Relaxed point defects in MoCoMn3N5 (P63mc)

Each is one defect in a periodic cell, named by the atoms that it adds and removes. Nearby atoms may have rearranged, and its site needn't be the most stable one. Unless it was free, the lattice is the bulk crystal's, which may come from another functional.

One N vacancy (Co24Mn72Mo24N119, net moment 0.2 μB), relaxed in r2SCAN:
239
Lattice="0 -10.0518 0 8.7672 15.0778 0 17.5343 30.1555 25.0482" pbc="T T T"
N 1.461 -2.537 0.015
N 2.922 -0.024 0.015
N 1.461 2.489 0.014
N 4.384 2.489 0.015
N 2.923 5.002 0.015
N 5.845 5.002 0.015
N 4.384 7.515 0.015
N 7.306 7.515 0.014
N 5.845 10.028 0.015
N 8.767 10.028 0.014
N 7.306 12.541 0.015
N 8.767 15.055 0.014
Mn 1.461 -5.916 1.292
Mn 2.922 -3.403 1.292
Mn 1.461 -0.89 1.292
Mn 4.384 -0.89 1.293
Mn 2.923 1.623 1.292
Mn 5.845 1.623 1.292
Mn 4.384 4.136 1.293
Mn 7.306 4.136 1.292
Mn 5.845 6.649 1.292
Mn 8.767 6.649 1.292
Mn 7.306 9.162 1.292
Mn 8.767 11.675 1.292
N 2.922 -1.729 2.549
N 4.383 0.784 2.549
N 2.923 3.297 2.549
N 5.845 3.297 2.549
N 4.384 5.81 2.549
N 7.306 5.81 2.549
N 5.844 8.323 2.549
N 8.767 8.323 2.548
N 7.306 10.836 2.549
N 10.228 10.836 2.549
N 8.767 13.349 2.549
N 10.229 15.862 2.549
Co 2.922 -0.043 3.547
Co 4.384 2.47 3.547
Co 2.922 4.983 3.547
Co 5.845 4.983 3.547
Co 4.383 7.496 3.547
Co 7.306 7.496 3.546
Co 5.845 10.009 3.547
Co 8.767 10.009 3.547
Co 7.306 12.522 3.547
Co 10.228 12.522 3.547
Co 8.767 15.035 3.547
Co 10.228 17.548 3.546
N 4.383 -0.87 4.908
N 5.845 1.643 4.908
N 4.384 4.156 4.908
N 7.306 4.156 4.908
N 5.844 6.669 4.908
N 8.767 6.669 4.907
N 7.306 9.182 4.907
N 10.229 9.182 4.907
N 8.767 11.695 4.908
N 11.689 11.695 4.908
N 10.229 14.208 4.908
N 11.69 16.721 4.908
Mo 4.384 2.478 6.192
Mo 5.845 4.991 6.193
Mo 4.383 7.503 6.192
Mo 7.306 7.504 6.191
Mo 5.845 10.016 6.191
Mo 8.767 10.016 6.192
Mo 7.306 12.529 6.193
Mo 10.228 12.529 6.193
Mo 8.767 15.042 6.191
Mo 11.689 15.043 6.193
Mo 10.229 17.555 6.191
Mo 11.69 20.068 6.191
N 5.845 1.646 7.488
N 7.307 4.16 7.489
N 5.844 6.674 7.489
N 8.767 6.672 7.486
N 7.305 9.186 7.487
N 10.229 9.186 7.487
N 8.767 11.699 7.489
N 11.689 11.698 7.488
N 10.227 14.212 7.489
N 13.151 14.211 7.489
N 11.69 16.726 7.489
N 13.15 19.237 7.489
Mn 7.305 7.505 8.958
Mn 8.767 10.016 8.958
Mn 7.306 12.533 8.961
Mn 10.228 12.533 8.961
Mn 8.767 15.046 8.958
Mn 11.689 15.045 8.957
Mn 10.23 17.556 8.958
Mn 13.152 17.56 8.958
Mn 11.689 20.07 8.957
Mn 14.612 20.071 8.957
Mn 13.149 22.585 8.958
Mn 14.612 25.096 8.957
N 7.311 5.869 10.194
N 8.767 8.381 10.193
N 7.304 10.897 10.193
N 10.23 10.897 10.193
N 8.767 13.414 10.201
N 11.691 13.408 10.192
N 10.223 15.921 10.194
N 13.153 15.923 10.192
N 11.689 18.436 10.195
N 14.611 18.434 10.192
N 13.149 20.949 10.192
N 14.612 23.462 10.195
Mn 8.767 6.715 11.379
Mn 10.228 9.23 11.377
Mn 11.689 11.745 11.374
Mn 8.767 11.752 11.37
Mn 10.228 14.261 11.38
Mn 13.15 14.259 11.375
Mn 11.689 16.77 11.377
Mn 14.613 16.77 11.374
Mn 13.152 19.285 11.375
Mn 16.073 19.287 11.38
Mn 14.612 21.796 11.377
Mn 16.074 24.308 11.377
N 11.689 10.073 12.546
N 10.232 12.588 12.55
N 13.151 12.589 12.549
N 11.699 15.096 12.55
N 14.612 15.099 12.546
N 13.151 17.615 12.549
N 16.07 17.614 12.55
N 14.602 20.121 12.55
N 10.21 7.552 12.568
N 17.534 20.15 12.581
N 16.092 22.63 12.568
N 17.534 25.15 12.55
Mn 10.228 10.942 13.825
Mn 11.691 13.457 13.825
Mn 10.23 15.969 13.835
Mn 13.147 15.968 13.827
Mn 11.678 18.477 13.833
Mn 14.61 18.483 13.825
Mn 13.154 20.994 13.827
Mn 16.071 20.995 13.835
Mn 14.623 23.503 13.833
Mn 17.534 23.521 13.794
Mn 16.073 26.02 13.825
Mn 17.534 28.538 13.83
N 16.116 24.302 15.04
N 18.953 24.302 15.04
N 11.703 11.785 15.06
N 13.136 14.295 15.066
N 11.648 16.798 15.059
N 14.599 16.811 15.06
N 13.165 19.321 15.066
N 16.08 19.348 15.067
N 14.654 21.824 15.059
N 17.534 26.858 15.069
N 18.989 29.4 15.067
Co 16.138 22.654 16.043
Co 18.931 22.654 16.043
Co 11.694 10.083 16.059
Co 13.172 12.615 16.072
Co 11.685 15.121 16.076
Co 14.608 15.109 16.059
Co 13.13 17.64 16.072
Co 16.078 17.631 16.068
Co 14.616 20.147 16.076
Co 17.534 20.173 16.057
Co 17.534 25.184 16.064
Co 18.991 27.683 16.068
N 13.133 15.954 17.434
N 14.619 18.466 17.428
N 13.169 20.98 17.434
N 16.096 20.981 17.405
N 14.595 23.491 17.439
N 17.534 23.465 17.399
N 16.074 25.997 17.429
N 18.995 25.997 17.429
N 17.534 28.503 17.434
N 20.45 28.518 17.428
N 18.973 31.033 17.405
N 20.474 33.543 17.439
Mo 13.15 12.607 18.711
Mo 14.605 15.115 18.705
Mo 13.152 17.633 18.711
Mo 16.076 17.624 18.709
Mo 14.621 20.146 18.705
Mo 17.534 20.139 18.703
Mo 16.072 22.653 18.695
Mo 18.997 22.653 18.695
Mo 17.534 25.161 18.7
Mo 20.464 25.167 18.705
Mo 18.993 27.676 18.709
Mo 20.448 30.198 18.705
N 14.617 18.461 20.005
N 16.076 20.974 19.997
N 14.611 23.486 20.004
N 17.534 23.482 19.992
N 16.073 25.992 20.001
N 18.996 25.992 20.001
N 17.534 28.507 20.006
N 20.452 28.512 20.005
N 18.993 31.026 19.997
N 21.913 31.024 20.005
N 20.457 33.538 20.004
N 21.923 36.05 20.005
Mn 16.073 17.62 21.471
Mn 17.534 20.133 21.467
Mn 16.074 22.646 21.463
Mn 18.995 22.646 21.463
Mn 17.534 25.158 21.467
Mn 20.456 25.158 21.47
Mn 18.996 27.672 21.471
Mn 21.918 27.671 21.471
Mn 20.457 30.184 21.47
Mn 23.379 30.184 21.47
Mn 21.918 32.697 21.471
Mn 23.379 35.21 21.47
N 16.073 19.257 22.708
N 17.534 21.77 22.706
N 16.074 24.281 22.707
N 18.995 24.281 22.707
N 17.534 26.795 22.708
N 20.456 26.794 22.708
N 18.996 29.309 22.708
N 21.918 29.307 22.709
N 20.456 31.82 22.708
N 23.38 31.82 22.708
N 21.917 34.333 22.709
N 23.38 36.846 22.708
Mn 17.534 23.435 23.886
Mn 18.995 25.948 23.887
Mn 17.534 28.462 23.887
Mn 20.457 28.461 23.887
Mn 18.995 30.975 23.886
Mn 21.918 30.973 23.888
Mn 20.456 33.486 23.887
Mn 23.379 33.487 23.887
Mn 21.918 35.999 23.888
Mn 24.84 36.001 23.886
Mn 23.379 38.512 23.887
Mn 24.841 41.025 23.887
